Relaxed structures: P63/mmc La(0001) on Pnma CaH2(011)

11 cells of La(0001) on 3 of CaH2(011), with [14-50] along [11-1]; the film is strained by +4.0% and −3.2% in the plane and −0.4% along its normal. The learned potential PET-MAD placed the film on the substrate, for up to three pairs of terminations. DFT then relaxed up to 6 Å on each side of the interface, with the rest of the substrate held and the rest of the film rigid, and the same atoms of each slab alone.

The interface (Ca72H144La44), relaxed in r2SCAN+rVV10:
260
Lattice="5.8846 7.6349 0 -11.7693 7.6349 0 0 0 43.2" pbc="T T F"
H -0.471 2.23 7.291
H -8.368 6.04 7.294
H -2.484 6.039 7.294
H 3.401 6.039 7.294
H -6.356 9.865 7.291
H -0.471 9.865 7.291
H -4.958 4.416 7.77
H 0.926 4.416 7.77
H -9.752 8.234 7.772
H -3.867 8.234 7.772
H 2.017 8.234 7.772
H -4.958 12.051 7.77
Ca -1.331 4.259 8.023
Ca -7.497 8.075 8.023
Ca -1.612 8.075 8.023
Ca 4.273 8.075 8.023
Ca -7.215 11.894 8.023
Ca -1.331 11.894 8.023
Ca 1.358 2.46 8.787
Ca -4.3 6.278 8.787
Ca 1.585 6.278 8.787
Ca -4.527 10.094 8.787
Ca 1.358 10.094 8.787
Ca -4.3 13.913 8.787
H -2.298 2.398 8.915
H -6.527 6.22 8.914
H -0.642 6.22 8.914
H -8.183 10.033 8.915
H -2.298 10.033 8.915
H -6.527 13.855 8.914
H 0.002 0.917 9.836
H -2.945 4.734 9.828
H 2.94 4.734 9.828
H -5.883 8.552 9.836
H 0.002 8.552 9.836
H -2.945 12.369 9.828
H -0.198 3.834 10.183
H -8.63 7.651 10.189
H -2.745 7.651 10.189
H 3.139 7.651 10.189
H -6.082 11.468 10.183
H -0.198 11.468 10.183
H -4.988 6.162 10.956
H 0.897 6.162 10.956
H -9.722 9.98 10.957
H -3.838 9.98 10.957
H 2.047 9.98 10.957
H -4.988 13.796 10.956
Ca -1.588 2.131 11.088
Ca -7.239 5.95 11.089
Ca -1.354 5.95 11.089
Ca 4.53 5.95 11.089
Ca -7.473 9.766 11.088
Ca -1.589 9.767 11.088
Ca -4.334 4.279 11.941
Ca 1.551 4.279 11.941
Ca -10.378 8.096 11.941
Ca -4.493 8.096 11.941
Ca 1.392 8.096 11.941
Ca -4.334 11.914 11.941
H -2.083 4.057 12.11
H -6.742 7.876 12.111
H -0.858 7.876 12.111
H 5.027 7.876 12.111
H -7.968 11.692 12.11
H -2.083 11.692 12.11
H 0.158 2.591 12.854
H -8.985 6.408 12.854
H -3.101 6.408 12.854
H 2.784 6.408 12.854
H -5.726 10.226 12.854
H 0.158 10.226 12.854
H -6.043 5.518 13.32
H -0.158 5.518 13.32
H -8.668 9.336 13.32
H -2.784 9.336 13.32
H 3.101 9.336 13.32
H -6.043 13.153 13.32
H -3.787 4.034 14.098
H 2.097 4.034 14.098
H -10.924 7.851 14.098
H -5.039 7.851 14.098
H 0.845 7.851 14.098
H -3.787 11.669 14.098
Ca -1.533 3.793 14.224
Ca -7.294 7.61 14.224
Ca -1.41 7.61 14.224
Ca 4.475 7.61 14.224
Ca -7.417 11.428 14.224
Ca -1.533 11.428 14.224
Ca 1.41 2.143 15.089
Ca -4.352 5.96 15.089
Ca 1.533 5.96 15.089
Ca -4.475 9.777 15.089
Ca 1.41 9.777 15.089
Ca -4.352 13.595 15.089
H -0.845 1.901 15.215
H -7.982 5.719 15.215
H -2.097 5.719 15.215
H 3.787 5.719 15.215
H -6.73 9.536 15.215
H -0.845 9.536 15.215
H -5.726 4.235 15.992
H 0.158 4.235 15.992
H -8.985 8.052 15.992
H -3.101 8.052 15.992
H 2.784 8.052 15.992
H -5.726 11.87 15.992
H -2.784 3.345 16.459
H -6.043 7.162 16.459
H -0.158 7.162 16.459
H -8.668 10.98 16.459
H -2.784 10.98 16.459
H -6.043 14.797 16.459
H 0.845 1.86 17.236
H -3.787 5.678 17.236
H 2.097 5.678 17.236
H -5.04 9.495 17.236
H 0.845 9.495 17.236
H -3.787 13.313 17.236
Ca -1.41 1.619 17.362
Ca -7.417 5.437 17.362
Ca -1.533 5.437 17.362
Ca -7.294 9.254 17.362
Ca -1.41 9.254 17.362
Ca -7.417 13.072 17.362
Ca -4.475 3.787 18.227
Ca 1.41 3.787 18.227
Ca -10.237 7.604 18.227
Ca -4.352 7.604 18.227
Ca 1.533 7.604 18.227
Ca -4.475 11.421 18.227
H -0.845 3.545 18.353
H -7.982 7.363 18.353
H -2.097 7.363 18.353
H 3.787 7.363 18.353
H -6.73 11.18 18.353
H -0.845 11.18 18.353
H -3.101 2.061 19.131
H -5.726 5.879 19.131
H 0.158 5.879 19.131
H -8.985 9.696 19.131
H -3.101 9.696 19.131
H -5.726 13.513 19.131
H -0.158 1.171 19.597
H -2.784 4.989 19.597
H 3.101 4.989 19.597
H -6.043 8.806 19.597
H -0.158 8.806 19.597
H -2.784 12.624 19.597
H -5.018 3.506 20.366
H 0.846 3.506 20.364
H -9.681 7.318 20.356
H -3.816 7.335 20.392
H 2.084 7.32 20.368
H -5.019 11.143 20.367
Ca -1.411 3.258 20.513
Ca -7.424 7.085 20.483
Ca -1.542 7.101 20.503
Ca 4.335 7.091 20.51
Ca -7.284 10.903 20.48
Ca -1.384 10.922 20.499
Ca 1.392 5.426 21.348
Ca -10.236 9.244 21.33
Ca -4.491 13.064 21.348
Ca -4.45 5.419 21.377
H -7.965 9.012 21.44
Ca 1.536 9.234 21.369
Ca -4.335 9.272 21.379
H -2.106 1.367 21.527
H -6.691 5.218 21.475
H -0.869 5.199 21.48
H -2.084 9.04 21.487
H -6.747 12.826 21.462
H -3.112 3.691 22.284
H 2.796 3.663 22.272
H 0.13 7.503 22.276
H -3.043 11.388 22.315
H -5.736 15.144 22.266
H -5.753 7.506 22.431
H -8.608 6.726 22.648
H -0.174 2.813 22.699
H 3.055 6.598 22.708
H -2.807 6.673 22.726
H -6.049 10.47 22.666
H -0.095 10.485 22.675
H -9.625 8.977 23.429
H 0.832 5.115 23.49
H -3.722 9.07 23.523
H -5.127 12.771 23.483
Ca -1.421 4.988 23.633
Ca -7.246 5.065 23.614
H -4.97 5.231 23.571
Ca -7.41 8.81 23.562
Ca -1.479 8.844 23.633
H 2.025 8.931 23.56
Ca -7.347 12.522 23.588
Ca -1.556 1.138 23.72
Ca -10.406 7.108 24.35
Ca 1.533 3.211 24.442
Ca -4.403 3.252 24.461
Ca 1.399 6.982 24.515
Ca -4.381 7.193 24.522
Ca -4.202 11.022 24.545
H -2.163 3.118 24.661
H 4.961 6.746 24.704
H -0.949 6.913 24.68
H -7.937 10.59 24.733
H -1.755 10.787 24.731
H -3.124 13.057 24.977
H 0.199 1.434 25.182
H 2.759 5.163 25.463
H -5.577 9.315 25.468
H -3.062 5.327 25.727
H 0.145 8.893 25.735
H -9.073 8.195 25.996
La -1.966 3.317 26.985
La 4.594 6.215 27.024
La -1.335 6.969 27.021
La -7.542 9.844 26.997
La -1.163 10.615 27.043
La -8.552 6.111 27.188
La 0.762 1.263 27.503
La 1.375 4.885 27.677
La -4.864 5.67 27.671
La -4.215 9.262 27.7
La 1.971 8.719 27.794
La -4.929 12.281 29.993
La -8.463 11.664 30.33
La -0.703 3.293 30.421
La 4.231 7.6 30.373
La -9.632 8.22 30.385
La -6.102 8.678 30.357
La -2.125 9.458 30.389
La 1.418 10.521 30.428
La -7.113 5.262 30.518
La -3.232 6.041 30.511
La 0.407 6.864 30.484
La 0.223 1.206 33.383
La -2.452 3.982 33.383
La 1.293 4.676 33.383
La -8.871 6.064 33.383
La -5.126 6.758 33.383
La -1.381 7.452 33.383
La 2.363 8.146 33.383
La -7.801 9.535 33.383
La -4.056 10.229 33.383
La -0.312 10.923 33.383
La -6.731 13.005 33.383
La -2.043 1.917 36.134
La 1.702 2.611 36.134
La -4.718 4.694 36.134
La -0.973 5.388 36.134
La 2.772 6.082 36.134
La -7.392 7.47 36.134
La -3.648 8.164 36.134
La 0.097 8.858 36.134
La -6.322 10.94 36.134
La -2.578 11.634 36.134
La -5.253 14.411 36.134

The strained slab of P63/mmc La(0001) alone (La44), relaxed in r2SCAN+rVV10:
44
Lattice="5.8846 7.6349 0 -11.7693 7.6349 0 0 0 22.4" pbc="T T F"
La 0.327 0.946 6.901
La -2.344 3.756 6.939
La 1.418 4.431 6.931
La -8.759 5.848 6.92
La -5.01 6.517 6.919
La -1.277 7.205 6.912
La 2.487 7.887 6.928
La -7.702 9.283 6.941
La -3.919 9.946 6.94
La -0.229 10.67 6.907
La -6.645 12.79 6.928
La -0.446 3.135 9.734
La -6.864 5.232 9.733
La 1.679 10.076 9.738
La -8.477 11.497 9.744
La -4.734 12.161 9.729
La -3.122 5.938 9.753
La 0.614 6.607 9.752
La 4.381 7.33 9.759
La -9.541 7.999 9.761
La -5.801 8.69 9.752
La -2.044 9.392 9.758
La 0.37 1.128 12.812
La -2.305 3.904 12.812
La 1.439 4.598 12.812
La -8.725 5.987 12.812
La -4.98 6.681 12.812
La -1.235 7.375 12.812
La 2.509 8.069 12.812
La -7.655 9.457 12.812
La -3.91 10.151 12.812
La -0.165 10.845 12.812
La -6.585 12.928 12.812
La -1.896 1.84 15.563
La 1.848 2.534 15.563
La -4.571 4.616 15.563
La -0.827 5.31 15.563
La 2.918 6.004 15.563
La -7.246 7.392 15.563
La -3.501 8.086 15.563
La 0.243 8.78 15.563
La -6.176 10.863 15.563
La -2.431 11.557 15.563
La -5.106 14.333 15.563
